Relaxed point defects in Bi3SbS6 (P21/m)

Each is one defect in a periodic cell, named by the atoms that it adds and removes. Nearby atoms may have rearranged, and its site needn't be the most stable one. Unless it was free, the lattice is the bulk crystal's, which may come from another functional.

One interstitial S atom (Bi18S37Sb6, charge +5, atomic moments summing to 0.7 μB), loosely relaxed in r2SCAN+rVV10:
61
Lattice="0.0603 0 11.1014 11.3393 0 0.103 0 11.8836 0" pbc="T T T"
Bi 1.791 7.091 0.214
Bi 1.788 10.752 0.226
S 7.118 2.958 0.708
S 7.084 6.966 0.72
S 7.083 10.835 0.714
S 10.773 2.984 1.471
S 10.803 6.916 1.509
S 10.802 10.946 1.541
Bi 5.841 0.989 1.959
Bi 5.843 4.949 1.971
Bi 5.728 8.913 2.006
S 2.437 8.912 2.099
S 2.445 1.254 2.311
S 2.465 4.695 2.271
S 2.672 2.981 3.399
S 8.12 0.954 3.531
S 8.114 4.966 3.525
S 7.999 8.896 3.522
Bi 0.155 8.934 3.632
Bi 11.134 0.88 3.696
Bi 11.146 5.115 3.668
S 5.383 2.971 4.257
S 5.145 6.889 4.253
S 5.142 10.929 4.252
S 1.176 3.04 4.834
S 1.381 6.91 4.812
S 1.382 10.965 4.817
Sb 7.623 2.94 5.229
Sb 7.444 6.96 5.211
Sb 7.445 10.812 5.217
Sb 3.995 8.925 6.022
Sb 4.1 0.975 6.138
Sb 4.09 4.987 6.137
S 9.969 8.897 6.243
S 9.972 0.956 6.275
S 10.01 4.923 6.258
S 6.28 8.914 6.977
S 6.363 1.012 7.054
S 6.35 4.931 7.062
Bi 11.297 6.919 7.375
Bi 11.298 10.868 7.38
Bi 11.116 2.938 7.742
S 3.355 2.966 7.73
S 3.396 6.909 7.692
S 3.4 10.936 7.686
S 9.017 6.964 9.031
S 9.022 10.884 9.036
S 8.922 2.974 9.078
Bi 5.659 2.978 9.279
Bi 5.709 6.922 9.274
Bi 5.701 10.914 9.266
S 0.617 0.979 9.644
S 0.624 4.95 9.628
S 0.719 8.927 9.74
S 4.366 0.993 10.542
S 4.365 4.979 10.535
S 4.336 8.928 10.471
Bi 9.473 8.918 10.793
Bi 9.54 0.96 10.886
Bi 9.556 4.989 10.871
Bi 1.733 2.971 11.096

Bi in place of one S atom (Bi19S35Sb6, charge +7), relaxed in r2SCAN+rVV10:
60
Lattice="0.0603 0 11.1014 11.3393 0 0.103 0 11.8836 0" pbc="T T T"
Bi 1.74 2.911 0.226
Bi 1.795 6.951 0.214
Bi 1.772 10.679 0.283
S 7.106 3.034 0.802
S 7.034 7.08 0.76
S 7.078 10.829 0.785
S 10.727 2.912 1.502
S 10.736 6.898 1.492
S 10.742 10.847 1.57
Bi 5.568 8.945 1.87
Bi 5.745 5.022 2.02
Bi 5.827 1.052 2.062
S 2.369 4.897 2.132
S 2.397 8.825 2.117
S 2.423 1.061 2.306
Bi 11.203 5.114 3.367
Bi 11.194 0.741 3.498
S 8.078 1.038 3.531
S 8.034 5.16 3.537
S 7.806 9.163 3.612
Bi 0.161 8.859 3.686
S 5.194 3.036 4.033
Bi 2.659 3.006 4.052
S 5.1 6.986 4.347
S 4.965 11.252 4.527
S 1.322 6.806 4.876
S 1.361 10.882 4.862
Sb 7.499 11.159 5.232
Sb 7.768 3.541 5.409
Sb 7.452 7.376 5.36
Sb 4.118 5.345 5.989
S 10.027 4.682 6.134
Sb 3.885 8.891 6.121
S 10 0.943 6.218
S 9.916 8.827 6.265
Sb 4.3 0.53 6.568
S 2.848 2.318 6.861
S 6.209 8.963 7.034
S 6.302 4.971 7.066
S 6.449 1.064 7.339
Bi 11.174 6.817 7.376
Bi 11.274 10.85 7.361
Bi 11.159 2.78 7.749
S 3.342 6.975 7.742
S 3.312 10.707 7.913
S 8.901 2.899 9.046
S 8.883 6.87 9
S 8.903 10.847 9.004
Bi 5.733 6.968 9.344
Bi 5.874 10.923 9.484
Bi 5.794 3.013 9.562
S 0.622 4.881 9.637
S 0.587 0.902 9.665
S 0.651 8.869 9.717
S 4.378 1.041 10.526
S 4.327 4.997 10.514
S 4.319 8.92 10.536
Bi 9.42 8.853 10.692
Bi 9.536 0.888 10.832
Bi 9.564 4.901 10.798

Bi in place of one S atom (Bi19S35Sb6, charge +6, atomic moments summing to 0.7 μB), loosely relaxed in r2SCAN+rVV10:
60
Lattice="0.0603 0 11.1014 11.3393 0 0.103 0 11.8836 0" pbc="T T T"
Bi 1.716 2.901 0.222
Bi 1.773 6.994 0.232
Bi 1.788 10.698 0.293
S 7.06 3.011 0.711
S 7.021 7.026 0.741
S 7.082 10.797 0.719
S 10.7 2.919 1.498
S 10.726 6.884 1.521
S 10.74 10.853 1.567
Bi 5.742 4.968 1.939
Bi 5.856 0.994 2.009
Bi 5.646 8.945 1.975
S 2.408 8.834 2.132
S 2.409 1.064 2.287
S 2.384 4.79 2.267
Bi 11.144 5.104 3.418
Bi 11.128 0.76 3.501
S 8.12 1.018 3.535
S 8.029 5.111 3.545
S 7.916 9.053 3.559
Bi 0.148 8.866 3.678
S 5.229 2.97 4.042
Bi 2.696 2.933 4.057
S 5.096 6.988 4.344
S 5.089 11.046 4.365
S 1.353 10.902 4.836
S 1.297 6.803 4.868
Sb 7.469 11.07 5.202
Sb 7.418 7.27 5.302
Sb 7.73 3.437 5.392
Sb 3.953 8.976 6.048
Sb 4.059 5.229 6.1
S 10.051 0.97 6.239
S 10.014 4.674 6.161
S 9.93 8.84 6.268
Sb 4.146 0.858 6.395
S 6.323 4.968 7.05
S 6.231 8.954 7.034
S 6.395 1.033 7.205
Bi 11.295 10.849 7.35
Bi 11.174 6.82 7.371
S 3.289 2.889 7.696
S 3.33 6.96 7.726
Bi 11.217 2.834 7.779
S 3.338 10.905 7.811
S 8.939 2.899 9.03
S 8.882 6.883 8.993
S 8.942 10.839 8.99
Bi 5.576 2.977 9.347
Bi 5.677 6.976 9.342
Bi 5.773 10.933 9.378
S 0.593 0.906 9.7
S 0.597 4.899 9.665
S 0.664 8.857 9.756
S 4.284 5.009 10.547
S 4.307 8.939 10.518
S 4.358 0.984 10.597
Bi 9.397 8.858 10.696
Bi 9.507 0.885 10.823
Bi 9.509 4.891 10.793

Sb in place of one Bi atom (Bi17S36Sb7, charge +4), loosely relaxed in r2SCAN+rVV10:
60
Lattice="0.0603 0 11.1014 11.3393 0 0.103 0 11.8836 0" pbc="T T T"
Bi 1.839 3.11 0.257
Bi 1.871 7 0.298
Bi 1.845 10.903 0.264
S 6.869 10.917 0.676
S 6.999 6.871 0.805
S 6.897 2.756 0.88
Sb 5.415 0.923 1.301
S 10.822 7 1.517
S 10.888 2.983 1.571
S 10.892 11.023 1.592
Bi 5.537 4.908 2.046
Bi 5.593 8.868 1.973
S 2.467 5.027 2.104
S 2.507 8.941 2.095
S 3.155 0.966 2.184
S 7.977 4.812 3.391
S 8.067 8.753 3.436
S 6.69 0.592 3.49
Bi 0.276 9.003 3.625
Bi 0.222 5.021 3.674
Bi 0.12 1.059 3.936
S 5.12 6.838 4.166
S 5.423 11.028 4.243
S 4.885 3.104 4.319
Sb 7.496 6.697 4.948
S 1.503 10.99 4.945
S 1.473 3.066 4.975
S 1.441 7.021 4.965
Sb 7.164 3.007 5.249
Sb 7.723 10.294 5.386
Sb 3.888 4.876 5.956
Sb 3.903 0.982 6.132
S 9.869 1.025 6.199
Sb 3.939 8.823 6.152
S 9.97 8.963 6.248
S 9.934 4.996 6.256
S 6.279 4.869 6.892
S 6.377 8.817 6.933
S 6.248 1.031 7.017
Bi 11.187 6.93 7.523
Bi 11.116 3.023 7.571
Bi 11.175 10.964 7.587
S 3.366 2.969 7.741
S 3.405 10.824 7.734
S 3.471 7.052 7.764
Bi 5.75 2.998 9.024
S 8.906 3.023 9.119
Bi 5.788 10.817 9.073
S 8.944 10.962 9.079
S 8.998 6.992 9.16
Bi 5.775 6.906 9.447
S 0.646 1.043 9.643
S 0.651 4.956 9.657
S 0.648 9.024 9.672
S 4.365 0.946 10.184
S 4.379 4.953 10.454
S 4.417 8.912 10.501
Bi 9.637 1.049 10.895
Bi 9.642 5.024 10.939
Bi 9.643 8.969 10.914

Sb in place of one Bi atom (Bi17S36Sb7, charge -2), loosely relaxed in r2SCAN+rVV10:
60
Lattice="0.0603 0 11.1014 11.3393 0 0.103 0 11.8836 0" pbc="T T T"
Bi 1.768 2.922 0.347
Bi 1.772 10.939 0.34
Bi 1.859 6.926 0.38
S 7.194 6.914 0.542
S 7.085 2.823 0.641
S 7.078 11.007 0.688
S 10.79 6.926 1.541
S 10.735 2.964 1.557
S 10.741 10.89 1.555
Sb 5.876 0.986 1.779
Bi 5.339 5.377 1.757
Bi 5.3 8.469 1.837
S 2.413 4.911 2.14
S 2.417 8.931 2.148
S 2.411 0.984 2.157
S 7.989 1.012 3.447
S 8.012 5.015 3.461
S 8.019 8.831 3.455
Bi 0.175 1.007 3.657
Bi 0.12 4.966 3.737
Bi 0.112 8.925 3.748
S 5.082 3.033 4.309
S 5.095 10.861 4.26
S 5.156 6.924 4.46
S 1.431 2.99 4.933
S 1.456 6.953 4.901
S 1.428 10.915 4.936
Sb 7.411 3.036 5.064
Sb 7.555 6.935 5.095
Sb 7.403 10.836 5.052
Sb 4.016 0.964 6.037
Sb 4.018 4.879 6.087
Sb 4.01 8.932 6.102
S 9.962 0.964 6.31
S 10.025 4.932 6.318
S 10.021 8.88 6.32
S 6.302 0.979 6.997
S 6.298 4.899 7.083
S 6.306 8.982 7.06
Bi 11.238 2.915 7.595
Bi 11.311 6.907 7.586
Bi 11.243 10.912 7.588
S 3.393 2.922 7.758
S 3.401 6.957 7.751
S 3.391 10.925 7.764
S 9.035 6.934 9.037
S 8.965 2.987 9.063
Bi 5.747 6.953 9.122
S 8.95 10.866 9.059
Bi 5.728 2.919 9.217
Bi 5.729 10.953 9.249
S 0.596 0.98 9.676
S 0.655 4.953 9.682
S 0.65 8.898 9.682
S 4.367 4.994 10.408
S 4.38 8.922 10.44
S 4.346 0.999 10.552
Bi 9.427 0.972 10.912
Bi 9.591 4.973 10.883
Bi 9.6 8.884 10.886

Sb in place of one Bi atom (Bi17S36Sb7, charge -4), loosely relaxed in r2SCAN+rVV10:
60
Lattice="0.0603 0 11.1014 11.3393 0 0.103 0 11.8836 0" pbc="T T T"
Bi 1.947 6.844 0.266
Bi 1.826 10.872 0.377
Sb 1.694 2.982 0.453
S 7.131 6.884 0.593
S 7.161 10.876 0.652
S 7.091 3 0.801
S 10.735 2.957 1.523
S 10.775 6.927 1.515
S 10.745 10.883 1.538
Bi 5.24 9.267 1.678
Bi 5.13 0.48 1.857
Bi 5.751 5.039 1.873
S 2.332 4.86 2.142
S 2.293 1.044 2.164
S 2.35 8.865 2.152
S 8.072 0.936 3.476
S 8.05 5.028 3.462
S 8.093 8.974 3.489
Bi 0.047 5.003 3.678
Bi 11.27 0.993 3.84
Bi 11.343 8.887 3.793
S 5.112 3.047 4.14
S 5.12 6.998 4.252
S 5.185 10.811 4.365
S 1.358 10.915 4.839
S 1.336 2.988 4.863
S 1.408 6.937 4.869
Sb 7.379 3.003 5.08
Sb 7.406 7.052 5.148
Sb 7.547 10.934 5.096
Sb 4.03 4.838 6.029
Sb 3.885 0.973 6.072
Sb 4.054 8.886 6.103
S 10.017 4.922 6.338
S 10.062 0.98 6.384
S 10.068 8.882 6.354
S 6.254 1.091 6.798
S 6.305 4.91 6.95
S 6.322 8.882 7.043
Bi 0.11 2.986 7.447
Bi 0.096 10.876 7.443
Bi 11.325 6.872 7.587
S 3.343 2.918 7.689
S 3.384 6.884 7.725
S 3.388 10.988 7.708
S 9.057 3.012 9.026
S 9.036 6.943 9.036
S 9.069 10.868 9.015
Bi 5.659 6.877 9.3
Bi 6.164 11.381 9.298
Bi 6.143 2.602 9.508
S 0.627 0.984 9.669
S 0.629 4.942 9.713
S 0.677 8.915 9.69
S 4.311 8.933 10.373
S 4.209 1.001 10.512
S 4.291 5.06 10.604
Bi 9.52 0.994 10.78
Bi 9.454 5.007 10.908
Bi 9.609 8.88 10.904

Sb in place of one Bi atom (Bi17S36Sb7, charge +5, atomic moments summing to 0.7 μB), relaxed in r2SCAN+rVV10:
60
Lattice="0.0603 0 11.1014 11.3393 0 0.103 0 11.8836 0" pbc="T T T"
Bi 1.812 10.91 0.246
Bi 1.849 3.087 0.261
Bi 1.87 7 0.295
S 6.833 10.964 0.739
S 6.986 6.866 0.83
S 6.856 2.727 0.901
Sb 5.312 0.935 1.247
S 10.83 7 1.533
S 10.89 3.002 1.56
S 10.874 11.014 1.597
Bi 5.542 8.855 1.929
Bi 5.509 4.895 2.007
S 3.013 1.038 2.114
S 2.486 5.015 2.099
S 2.518 8.955 2.084
S 7.969 4.856 3.413
S 8.024 8.828 3.435
S 6.395 0.613 3.529
Bi 0.299 8.995 3.62
Bi 0.254 5.023 3.679
Bi 0.267 1.052 3.91
S 5.11 6.848 4.17
S 5.263 11.009 4.258
S 5.01 3.013 4.358
Sb 7.486 6.799 4.932
S 1.526 3.097 5.01
S 1.441 7.029 4.991
S 1.552 10.948 4.974
Sb 7.313 3.188 5.308
Sb 7.77 10.309 5.45
Sb 3.908 4.853 5.992
S 9.931 1.015 6.136
Sb 3.937 8.745 6.115
Sb 3.983 0.926 6.176
S 9.917 4.974 6.249
S 9.931 9.006 6.219
S 6.319 4.891 6.912
S 6.379 8.827 6.941
S 6.309 0.981 7.059
Bi 11.135 3.017 7.556
Bi 11.126 6.911 7.562
Bi 11.2 10.974 7.575
S 3.408 2.968 7.727
S 3.492 6.943 7.731
S 3.429 10.766 7.739
Bi 5.798 2.973 9.049
Bi 5.81 10.817 9.047
S 8.908 3.026 9.117
S 8.948 10.96 9.08
S 8.949 7.009 9.16
Bi 5.809 6.891 9.463
S 0.642 1.043 9.631
S 0.645 4.989 9.607
S 0.645 9.007 9.658
S 4.311 0.944 10.143
S 4.4 4.93 10.444
S 4.421 8.88 10.477
Bi 9.637 1.053 10.886
Bi 9.662 5.029 10.93
Bi 9.649 8.979 10.919

Sb in place of one Bi atom (Bi17S36Sb7, charge +3, atomic moments summing to 0.7 μB), relaxed in r2SCAN+rVV10:
60
Lattice="0.0603 0 11.1014 11.3393 0 0.103 0 11.8836 0" pbc="T T T"
Bi 1.792 3.06 0.321
Bi 1.834 7.007 0.308
Bi 1.779 10.956 0.286
S 6.99 10.914 0.696
S 6.963 2.773 0.766
S 6.99 6.878 0.817
Sb 5.549 0.926 1.466
S 10.777 3.052 1.521
S 10.796 7.014 1.521
S 10.777 10.981 1.547
Bi 5.665 8.91 1.986
S 2.519 1.077 2.089
Bi 5.616 4.894 2.053
S 2.468 5.021 2.116
S 2.523 8.985 2.097
S 7.98 4.761 3.443
S 8.065 8.736 3.48
Bi 0.293 9 3.601
S 7.121 0.515 3.678
Bi 0.29 1.063 3.664
Bi 0.222 5.061 3.663
S 5.126 6.795 4.185
S 5.531 11.156 4.201
S 4.939 2.992 4.331
S 1.518 10.989 4.93
S 1.456 3.077 4.964
Sb 7.478 6.64 5.017
S 1.447 7.038 4.966
Sb 7.203 2.847 5.308
Sb 7.768 10.273 5.422
Sb 3.92 4.858 5.974
Sb 3.896 0.986 6.152
S 9.916 1.017 6.165
S 9.914 5.005 6.242
Sb 3.989 8.836 6.159
S 9.969 8.998 6.219
S 6.27 4.84 6.929
S 6.373 8.815 7.001
S 6.232 1.01 7.061
Bi 11.117 3.004 7.491
Bi 11.214 10.994 7.516
Bi 11.16 6.916 7.587
S 3.454 7.024 7.741
S 3.341 2.95 7.761
S 3.414 10.801 7.762
S 8.94 10.961 9.031
Bi 5.714 2.99 9.122
S 8.878 3.054 9.076
S 8.917 7.023 9.088
Bi 5.77 10.814 9.155
Bi 5.756 6.889 9.397
S 0.634 1.062 9.608
S 0.61 5.05 9.594
S 0.634 8.978 9.627
S 4.342 0.938 10.343
S 4.36 4.963 10.469
S 4.438 8.906 10.524
Bi 9.606 1.074 10.819
Bi 9.613 5.046 10.873
Bi 9.636 9.002 10.85

Sb in place of one S atom (Bi18S35Sb7, charge +7), relaxed in r2SCAN+rVV10:
60
Lattice="0.0603 0 11.1014 11.3393 0 0.103 0 11.8836 0" pbc="T T T"
Bi 1.723 2.915 0.125
Bi 1.831 7.003 0.199
Bi 1.799 10.735 0.257
S 7.021 10.86 0.696
S 7.165 2.939 0.766
S 7.133 6.954 0.855
S 10.802 2.952 1.524
S 10.876 6.869 1.536
S 10.842 10.865 1.563
Bi 5.743 0.945 1.783
Bi 5.872 4.958 1.927
Bi 5.538 8.928 1.954
S 2.505 8.848 2.095
S 2.44 1.032 2.205
S 2.563 4.798 2.214
Bi 0.127 5.03 3.509
S 7.897 0.964 3.614
Sb 3.305 2.865 3.59
S 8.086 5.027 3.575
S 7.959 9.217 3.606
Bi 0.224 8.882 3.685
Bi 11.319 0.865 3.758
S 4.737 10.913 4.027
S 5.16 7.012 4.269
S 1.452 6.882 4.944
S 1.404 10.911 4.91
Sb 6.923 11.072 4.95
S 1.317 2.953 4.959
Sb 7.484 7.222 5.191
Sb 7.986 3.461 5.524
Sb 3.935 8.891 5.92
Sb 4.093 5.059 6.14
S 10.043 4.778 6.232
S 9.965 8.838 6.241
Sb 3.87 0.926 6.318
S 9.921 0.93 6.271
S 6.354 9.194 6.742
S 6.332 0.888 6.827
S 6.443 4.948 6.981
Bi 11.211 10.852 7.422
Bi 11.227 6.929 7.464
S 3.597 6.91 7.702
Bi 11.187 2.812 7.768
S 3.49 2.987 7.797
S 3.354 10.88 7.783
S 8.966 2.911 9.105
S 9.004 6.921 9.076
S 8.978 10.83 9.088
Bi 5.78 10.906 9.249
Bi 5.784 2.975 9.316
Bi 5.913 6.926 9.404
S 0.671 4.904 9.635
S 0.636 0.911 9.682
S 0.722 8.859 9.695
S 4.431 8.866 10.431
S 4.42 0.999 10.461
S 4.531 4.975 10.518
Bi 9.574 8.88 10.83
Bi 9.58 0.897 10.927
Bi 9.643 4.915 10.899

Sb in place of one S atom (Bi18S35Sb7, charge -3), loosely relaxed in r2SCAN+rVV10:
60
Lattice="0.0603 0 11.1014 11.3393 0 0.103 0 11.8836 0" pbc="T T T"
Bi 1.727 6.853 0.322
Bi 1.83 10.86 0.341
Bi 1.754 2.983 0.37
S 7.23 10.82 0.519
S 7.01 3.08 0.661
S 7.06 6.894 0.657
S 10.775 10.868 1.513
S 10.72 6.905 1.564
Bi 5.273 0.548 1.848
Sb 10.482 2.959 1.753
Bi 5.374 9.321 1.76
Bi 5.704 4.992 1.87
S 2.46 0.947 2.145
S 2.434 8.855 2.09
S 2.477 4.957 2.16
S 7.987 0.91 3.462
S 7.982 5.026 3.484
S 7.961 9.012 3.47
Bi 0.232 4.966 3.717
Bi 0.154 0.966 3.796
Bi 0.183 8.912 3.753
S 5.101 2.988 4.243
S 5.076 6.992 4.297
S 5.115 10.929 4.475
S 1.471 2.96 4.966
Sb 7.415 2.968 5.041
S 1.522 7.041 5.003
S 1.549 10.817 4.968
Sb 7.394 7.046 5.101
Sb 7.515 10.924 5.114
Sb 4 1.026 6.135
Sb 4.01 4.962 6.079
Sb 3.977 8.887 6.102
S 10.02 8.869 6.246
S 10.034 0.942 6.319
S 9.99 4.899 6.286
S 6.31 4.964 6.995
S 6.302 1.102 7.067
S 6.291 8.887 7.058
Bi 11.246 2.981 7.631
Bi 11.235 6.888 7.583
Bi 11.307 10.833 7.569
S 3.367 3.029 7.784
S 3.404 6.915 7.775
S 3.414 10.935 7.764
S 9.009 10.792 8.942
S 8.921 2.918 9.035
S 8.927 6.998 8.973
Bi 5.807 10.921 9.13
Bi 5.772 6.927 9.249
Bi 5.717 3.056 9.275
S 0.624 0.952 9.653
S 0.537 4.927 9.669
S 0.66 8.885 9.653
S 4.411 0.975 10.424
S 4.374 9 10.401
S 4.326 5.038 10.502
Bi 9.542 8.897 10.835
Bi 9.555 0.899 10.861
Bi 9.317 4.91 10.897

Sb in place of one S atom (Bi18S35Sb7, charge +2, atomic moments summing to 0.6 μB), loosely relaxed in r2SCAN+rVV10:
60
Lattice="0.0603 0 11.1014 11.3393 0 0.103 0 11.8836 0" pbc="T T T"
Bi 1.777 2.998 0.271
Bi 1.836 6.924 0.349
Bi 1.728 10.732 0.273
S 7.035 2.996 0.689
S 7.041 6.959 0.711
S 7.027 10.879 0.725
S 10.751 2.959 1.504
S 10.772 6.9 1.531
S 10.73 10.849 1.512
Bi 5.701 1.04 1.978
Bi 5.773 4.966 1.976
Bi 5.698 8.926 1.968
S 2.419 4.926 2.149
S 2.436 8.883 2.133
S 2.589 1.274 2.295
S 8.03 1.022 3.505
S 8.074 4.99 3.495
S 8.004 8.932 3.487
Bi 11.357 5.044 3.579
Bi 0.156 8.923 3.691
Bi 11.082 0.851 3.956
S 5.211 3.01 4.232
S 5.141 6.939 4.248
S 5.117 10.947 4.215
Sb 2.045 2.675 4.266
S 1.391 6.906 4.86
S 1.382 10.917 4.903
Sb 7.412 10.898 5.144
Sb 7.497 3.011 5.173
Sb 7.452 6.994 5.152
Sb 4.023 0.969 6.132
Sb 4.025 5.015 6.061
Sb 3.964 8.924 6.062
S 10.114 4.819 6.234
S 9.949 8.87 6.274
S 9.92 0.952 6.377
S 6.324 1.025 7.038
S 6.3 4.956 7.025
S 6.268 8.943 6.97
Bi 11.233 6.859 7.448
Bi 11.24 10.817 7.532
S 3.32 2.98 7.696
S 3.38 6.959 7.701
S 3.369 10.908 7.725
Bi 11.196 2.921 7.788
S 8.975 6.928 9.032
S 8.96 2.951 9.092
S 8.951 10.884 9.061
Bi 5.586 3.001 9.239
Bi 5.686 6.964 9.226
Bi 5.693 10.93 9.27
S 0.604 4.937 9.644
S 0.606 0.951 9.7
S 0.661 8.937 9.727
S 4.331 1.003 10.518
S 4.339 5.024 10.497
S 4.347 8.95 10.484
Bi 9.51 8.934 10.835
Bi 9.573 0.951 10.932
Bi 9.554 4.968 10.875

Sb in place of one S atom (Bi18S35Sb7, charge +6, atomic moments summing to 0.7 μB), loosely relaxed in r2SCAN+rVV10:
60
Lattice="0.0603 0 11.1014 11.3393 0 0.103 0 11.8836 0" pbc="T T T"
Bi 1.712 2.907 0.12
Bi 1.842 7.002 0.197
Bi 1.82 10.726 0.241
S 7.129 2.989 0.724
S 7.058 10.898 0.71
S 7.107 6.959 0.801
S 10.787 2.933 1.517
S 10.873 6.852 1.524
S 10.848 10.861 1.551
Bi 5.785 0.97 1.821
Bi 5.789 4.991 1.83
Bi 5.642 8.948 2.033
S 2.507 8.842 2.091
S 2.445 1.026 2.215
S 2.504 4.783 2.212
Bi 0.066 5.009 3.522
S 8.021 9.101 3.52
S 7.939 1.128 3.568
Sb 3.281 2.875 3.603
S 8.028 5.021 3.578
Bi 11.325 0.868 3.736
Bi 0.234 8.865 3.657
S 5.005 10.927 4.18
S 5.152 7.037 4.265
S 1.427 6.844 4.916
S 1.425 10.904 4.886
S 1.29 2.951 4.964
Sb 7.282 11.122 5.049
Sb 7.469 7.198 5.186
Sb 7.935 3.411 5.473
Sb 4.032 8.91 5.944
S 10.01 4.76 6.241
Sb 4.028 5.016 6.184
S 9.974 8.842 6.24
S 9.931 0.904 6.267
Sb 3.942 0.96 6.295
S 6.307 9.005 6.947
S 6.317 0.99 6.977
S 6.389 4.949 6.97
Bi 11.253 10.835 7.416
Bi 11.223 6.905 7.453
S 3.473 6.863 7.715
Bi 11.18 2.823 7.779
S 3.398 3.017 7.812
S 3.373 10.943 7.766
S 8.95 2.902 9.099
S 8.989 6.9 9.058
S 8.991 10.819 9.073
Bi 5.759 10.92 9.216
Bi 5.733 2.983 9.273
Bi 5.816 6.979 9.278
S 0.655 4.886 9.626
S 0.642 0.901 9.677
S 0.731 8.85 9.687
S 4.412 8.899 10.44
S 4.415 1.017 10.49
S 4.457 5.004 10.514
Bi 9.577 8.858 10.806
Bi 9.584 0.881 10.91
Bi 9.624 4.906 10.887

S in place of one Bi atom (Bi17S37Sb6, charge -7), relaxed in r2SCAN+rVV10:
60
Lattice="0.0603 0 11.1014 11.3393 0 0.103 0 11.8836 0" pbc="T T T"
Bi 2.031 6.727 0.295
Bi 1.872 10.963 0.304
S 7.204 6.823 0.595
S 7.295 10.677 0.574
S 11.114 2.814 0.905
S 7.12 2.984 0.856
S 10.846 6.841 1.436
S 10.77 10.918 1.4
Bi 5.26 9.272 1.677
Bi 5.74 5.046 1.854
Bi 5.047 0.496 1.978
S 2.388 8.888 2.036
S 2.424 0.926 2.095
S 2.492 4.923 2.106
S 10 3.221 2.599
S 7.922 0.773 3.477
S 7.99 8.936 3.493
Bi 0.343 5.113 3.617
S 7.951 5.202 3.573
Bi 0.076 1.057 3.73
Bi 0.113 8.931 3.77
S 5.09 3.039 4.143
S 5.062 7.043 4.397
S 5.07 10.765 4.455
S 1.52 2.989 4.811
S 1.47 10.885 4.838
S 1.614 7.191 4.988
Sb 7.331 2.92 5.09
Sb 7.474 10.834 5.109
Sb 7.403 7.034 5.214
Sb 3.852 0.991 6.145
Sb 4.028 4.861 6.098
S 10.119 0.996 6.237
S 10.132 4.937 6.226
Sb 4.037 8.823 6.168
S 10.041 8.913 6.231
S 6.25 1.122 6.824
S 6.332 4.853 6.949
S 6.283 8.921 7.15
Bi 0.167 3.008 7.384
Bi 0.168 10.876 7.431
Bi 11.358 6.916 7.55
S 3.342 2.941 7.746
S 3.423 6.785 7.795
S 3.295 11.083 7.779
S 9.06 2.988 8.87
S 9.035 6.921 8.946
S 9.09 10.787 8.882
S 0.703 4.991 9.447
Bi 5.788 6.857 9.363
Bi 6.238 11.327 9.362
S 0.648 0.938 9.466
S 0.723 8.907 9.529
Bi 6.226 2.577 9.571
S 4.398 8.907 10.354
S 4.308 0.952 10.544
S 4.369 5.046 10.588
Bi 9.591 0.995 10.666
Bi 9.672 4.951 10.737
Bi 9.661 8.917 10.796

S in place of one Bi atom (Bi17S37Sb6, charge -2, atomic moments summing to 0.7 μB), loosely relaxed in r2SCAN+rVV10:
60
Lattice="0.0603 0 11.1014 11.3393 0 0.103 0 11.8836 0" pbc="T T T"
Bi 1.832 2.965 0.343
Bi 1.776 6.891 0.295
S 7.266 11.13 0.265
Bi 1.855 10.925 0.362
S 7.172 3.097 0.618
S 6.982 6.928 0.791
S 10.761 2.982 1.528
S 10.765 6.934 1.541
S 10.784 10.892 1.511
S 5.879 11.583 1.64
Bi 5.759 4.858 1.869
S 2.427 0.996 2.143
S 2.441 4.955 2.143
S 2.45 8.9 2.139
Bi 5.498 8.926 2.178
S 8.008 0.962 3.529
S 8.004 4.909 3.524
S 7.948 9.013 3.455
Bi 0.145 1.001 3.601
Bi 0.196 4.976 3.646
Bi 0.182 8.917 3.685
S 5.093 2.985 4.335
S 5.086 6.944 4.262
S 5.047 10.817 4.453
S 1.439 2.978 4.882
S 1.448 6.952 4.936
S 1.449 10.917 4.88
Sb 7.437 2.876 5.118
Sb 7.441 10.926 5.134
Sb 7.377 6.882 5.159
Sb 3.969 1.186 6.007
Sb 3.973 4.993 6.116
Sb 3.939 8.995 6.109
S 10.035 0.962 6.32
S 9.988 4.912 6.274
S 9.984 8.887 6.263
S 6.247 1.03 7.007
S 6.287 5.059 7.014
S 6.222 8.872 7.096
Bi 11.301 2.961 7.536
Bi 11.305 10.865 7.52
Bi 11.204 6.888 7.569
S 3.382 3.047 7.728
S 3.286 10.928 7.71
S 3.332 6.921 7.826
S 9.003 2.983 9.002
S 8.902 6.927 9.042
S 9.042 10.873 9.011
Bi 5.557 10.986 9.11
Bi 5.639 6.981 9.243
Bi 5.752 2.984 9.374
S 0.726 0.988 9.615
S 0.611 4.959 9.67
S 0.65 8.879 9.662
S 4.347 1.072 10.454
S 4.329 4.921 10.53
S 4.425 9.01 10.558
Bi 9.632 0.998 10.791
Bi 9.595 8.882 10.823
Bi 9.467 4.891 10.884
